Relaxed structures from a DFT study of these cases:
- the sublimation Ga2(C7H13N2)2(Me)4(s) → Ga2(C7H13N2)2(Me)4(g) (C7H13N2 has SMILES CC(C)[N-]C1=NCCC1); molecular crystal, 2 formula units per primitive cell, hypothetical packing copied from the Al analogue
- the sublimation 1/2 Ga2(C7H13N2)2(Me)4(s) → GaC9H19N2(g) (C7H13N2 has SMILES CC(C)[N-]C1=NCCC1); molecular crystal, 2 formula units per primitive cell, hypothetical packing copied from the Al analogue
- gaseous Ga2(C7H13N2)2(Me)4 in the saturated vapor over solid Ga2(C7H13N2)2(Me)4 (C7H13N2 has SMILES CC(C)[N-]C1=NCCC1); molecular crystal, 2 formula units per primitive cell, hypothetical packing copied from the Al analogue
- gaseous GaC9H19N2 in the saturated vapor over solid Ga2(C7H13N2)2(Me)4 (C7H13N2 has SMILES CC(C)[N-]C1=NCCC1); molecular crystal, 2 formula units per primitive cell, hypothetical packing copied from the Al analogue
- gaseous Ga2(C7H13N2)2(Me)4 (C7H13N2 has SMILES CC(C)[N-]C1=NCCC1); 2 formula units per primitive cell, hypothetical packing copied from the Al analogue
- gaseous GaC9H19N2, the monomer of Ga2(C7H13N2)2(Me)4 (C7H13N2 has SMILES CC(C)[N-]C1=NCCC1); 2 formula units per primitive cell, hypothetical packing copied from the Al analogue

They can include metastable forms, forms that only their symmetry keeps from distorting, and reference structures, such as a clean host or a free molecule. Many lattices were held, and may come from another functional.

The crystal (GaC9H19N2), relaxed in rev-vdW-DF2 with the lattice free:
{"group": "P2_1/c", "cell": {"a": 7.947, "b": 8.364, "c": 17.661, "beta": 115.1}, "sites": [["C", "4e", 0.0638, 0.7152, 0.1768], ["C", "4e", 0.1357, 0.2142, 0.4705], ["C", "4e", 0.1536, 0.5757, 0.2367], ["C", "4e", 0.1827, 0.6336, 0.7052], ["C", "4e", 0.1875, 0.689, 0.9478], ["C", "4e", 0.2532, 0.1462, 0.9658], ["C", "4e", 0.352, 0.0984, 0.0582], ["C", "4e", 0.3687, 0.2416, 0.6037], ["C", "4e", 0.4816, 0.6371, 0.1462], ["Ga", "4e", 0.2262, 0.5948, 0.0576], ["H", "4e", 0.0456, 0.7337, 0.9112], ["H", "4e", 0.0689, 0.0332, 0.7153], ["H", "4e", 0.0712, 0.2393, 0.3212], ["H", "4e", 0.1171, 0.5313, 0.6637], ["H", "4e", 0.1674, 0.6064, 0.2998], ["H", "4e", 0.1722, 0.0492, 0.9246], ["H", "4e", 0.2026, 0.6004, 0.7687], ["H", "4e", 0.2171, 0.598, 0.9099], ["H", "4e", 0.2637, 0.0145, 0.0734], ["H", "4e", 0.2868, 0.712, 0.4589], ["H", "4e", 0.2932, 0.5494, 0.241], ["H", "4e", 0.3206, 0.6531, 0.7064], ["H", "4e", 0.3533, 0.1903, 0.9423], ["H", "4e", 0.3587, 0.245, 0.1639], ["H", "4e", 0.4187, 0.0881, 0.3763], ["H", "4e", 0.4848, 0.0841, 0.2921], ["H", "4e", 0.4876, 0.0409, 0.075], ["H", "4e", 0.493, 0.2331, 0.8454], ["H", "4e", 0.4972, 0.6828, 0.883], ["N", "4e", 0.025, 0.6672, 0.0902], ["N", "4e", 0.2131, 0.1438, 0.5454]]}

A free molecule (18 C, 2 Ga, 38 H and 4 N atoms), relaxed in rev-vdW-DF2:
62
pbc="F F F"
H 2.654 1.039 -2.449
H 3.586 -0.053 -3.515
H 1.816 -0.215 -3.399
H 3.177 -3.123 -1.336
H 4.057 -2.473 -2.744
H 2.298 -2.728 -2.832
H -2.654 -1.039 2.449
H -3.586 0.053 3.515
H -1.816 0.215 3.399
H -3.177 3.123 1.336
H -4.057 2.473 2.744
H -2.298 2.728 2.832
H -4.065 0.527 -1.263
H -3.777 2.179 -0.659
H 4.065 -0.527 1.263
H 3.777 -2.179 0.659
H -2.101 -0.222 -3.341
H -0.88 1.062 -3.463
H 2.101 0.222 3.341
H 0.88 -1.062 3.463
H -2.373 2.73 -2.574
H -3.587 1.699 -3.377
H 2.373 -2.73 2.574
H 3.587 -1.699 3.377
H 3.813 -0.674 -1.125
H -3.813 0.674 1.125
H -0.811 -1.952 1.202
H -0.422 -3.406 0.24
H -1.985 -2.588 0.016
H 0.21 -1.655 -3.888
H -1.307 -2.358 -3.284
H 0.217 -3.209 -3.014
H 0.811 1.952 -1.202
H 0.422 3.406 -0.24
H 1.985 2.588 -0.016
H -0.21 1.655 3.888
H 1.307 2.358 3.284
H -0.217 3.209 3.014
C -2.044 0.816 -0.562
C 2.044 -0.816 0.562
N -1.211 0.34 -1.49
N 1.211 -0.34 1.49
N 1.76 -0.851 -0.737
N -1.76 0.851 0.737
C 2.728 0.009 -2.827
C 3.117 -2.411 -2.173
C -2.728 -0.009 2.827
C -3.117 2.411 2.173
C -3.321 1.343 -1.206
C 3.321 -1.343 1.206
C -1.704 0.678 -2.838
C 1.704 -0.678 2.838
C -2.808 1.718 -2.602
C 2.808 -1.718 2.602
C 2.902 -0.979 -1.67
C -2.902 0.979 1.67
C -0.913 -2.419 0.215
C -0.24 -2.208 -3.05
C 0.913 2.419 -0.215
C 0.24 2.208 3.05
Ga -0.132 -1.342 -1.256
Ga 0.132 1.342 1.256

A free molecule (18 C, 2 Ga, 38 H and 4 N atoms), relaxed in rev-vdW-DF2:
62
pbc="F F F"
H 2.706 1.137 -2.384
H 3.633 0.079 -3.488
H 1.86 -0.065 -3.392
H 3.174 -3.074 -1.446
H 4.076 -2.372 -2.815
H 2.316 -2.606 -2.933
H -2.706 -1.137 2.384
H -3.633 -0.079 3.488
H -1.86 0.065 3.392
H -3.174 3.074 1.446
H -4.076 2.372 2.815
H -2.316 2.606 2.933
H -4.052 0.602 -1.279
H -3.764 2.221 -0.592
H 4.052 -0.602 1.279
H 3.764 -2.221 0.592
H -2.06 -0.053 -3.368
H -0.832 1.231 -3.405
H 2.06 0.053 3.368
H 0.832 -1.231 3.405
H -2.333 2.858 -2.458
H -3.539 1.873 -3.327
H 2.333 -2.858 2.458
H 3.539 -1.873 3.327
H 3.829 -0.642 -1.122
H -3.829 0.642 1.122
H -0.893 -1.962 1.092
H -0.329 -3.372 0.155
H -1.937 -2.684 -0.165
H 0.246 -1.471 -3.958
H -1.282 -2.191 -3.404
H 0.234 -3.065 -3.16
H 0.893 1.962 -1.092
H 0.329 3.372 -0.155
H 1.937 2.684 0.165
H -0.234 3.065 3.16
H -0.246 1.471 3.958
H 1.282 2.191 3.404
C -2.039 0.845 -0.539
C 2.039 -0.845 0.539
N -1.195 0.41 -1.477
N 1.195 -0.41 1.477
N 1.771 -0.818 -0.764
N -1.771 0.818 0.764
C 2.77 0.123 -2.804
C 3.13 -2.325 -2.252
C -2.77 -0.123 2.804
C -3.13 2.325 2.252
C -3.305 1.41 -1.173
C 3.305 -1.41 1.173
C -1.667 0.819 -2.813
C 1.667 -0.819 2.813
C -2.771 1.85 -2.541
C 2.771 -1.85 2.541
C 2.922 -0.915 -1.689
C -2.922 0.915 1.689
C -0.898 -2.429 0.1
C -0.216 -2.06 -3.153
C 0.898 2.429 -0.1
C 0.216 2.06 3.153
Ga -0.119 -1.282 -1.318
Ga 0.119 1.282 1.318

A free molecule (9 C, 1 Ga, 19 H and 2 N atoms), relaxed in rev-vdW-DF2:
31
pbc="F F F"
H -1.197 -1.348 -2.481
H -1.628 -3.068 -2.171
H -0.011 -2.407 -1.723
H -3.923 -1.535 1.315
H -2.885 -2.833 1.933
H -3.826 -3.09 0.442
H 3.17 -0.567 -1.16
H 3.667 0.756 -2.255
H 2.324 -0.337 -2.71
H 0.58 2.869 -1.684
H 2.126 2.781 -2.576
H 0.768 1.703 -3.018
H 1.813 1.398 1.656
H 0.356 2.381 1.417
H -1.605 -0.701 2.885
H -2.028 0.906 2.244
H -0.121 1.476 3.649
H 0.702 -0.055 3.251
H 2.31 1.643 -0.363
N 0.663 0.331 -0.735
C 0.23 0.445 0.467
N -0.853 -0.298 0.932
Ga -1.734 -1.647 -0.031
C -1.087 -2.193 -1.786
C -3.249 -2.35 1.012
C 2.804 0.19 -1.87
C 1.29 2.186 -2.177
C 0.717 1.353 1.6
C -1.227 0.139 2.284
C 0.063 0.747 2.847
C 1.792 1.12 -1.196

A free molecule (9 C, 1 Ga, 19 H and 2 N atoms), relaxed in rev-vdW-DF2:
31
pbc="F F F"
H -3.559 1.411 0.815
H -2.708 2.384 -0.405
H -1.945 2.081 1.182
H -1.655 -2.02 -1.887
H -2.55 -0.678 -2.654
H -3.338 -1.667 -1.404
H 1.091 0.027 -3.001
H 1.99 1.573 -3.054
H 0.233 1.568 -2.746
H 1.762 2.248 0.662
H 2.403 2.882 -0.88
H 0.645 2.903 -0.56
H 2.127 -1.95 0.64
H 2.451 -0.458 1.545
H -0.602 -3.06 1.698
H -1.148 -1.961 2.987
H 1.063 -1.127 3.394
H 1.516 -2.766 2.869
H 2.367 0.373 -0.885
N 0.332 0.201 -0.429
C 0.467 -0.592 0.623
N -0.687 -1.01 1.146
Ga -1.713 0.012 -0.318
C -2.569 1.637 0.392
C -2.382 -1.214 -1.707
C 1.175 1.029 -2.553
C 1.572 2.325 -0.419
C 1.672 -1.196 1.307
C -0.455 -2.052 2.137
C 1.022 -1.837 2.553
C 1.423 0.932 -1.048
